Relaxed crystal structures

BeWN2 (P3m1), relaxed in r2SCAN:
{"group": "P3m1", "cell": {"a": 2.866, "c": 5.047}, "sites": [["W", "1a", 0, 0, 0], ["Be", "1b", "1/3", "2/3", 0.5677], ["N", "1b", "1/3", "2/3", 0.2436], ["N", "1c", "2/3", "1/3", 0.7108]]}
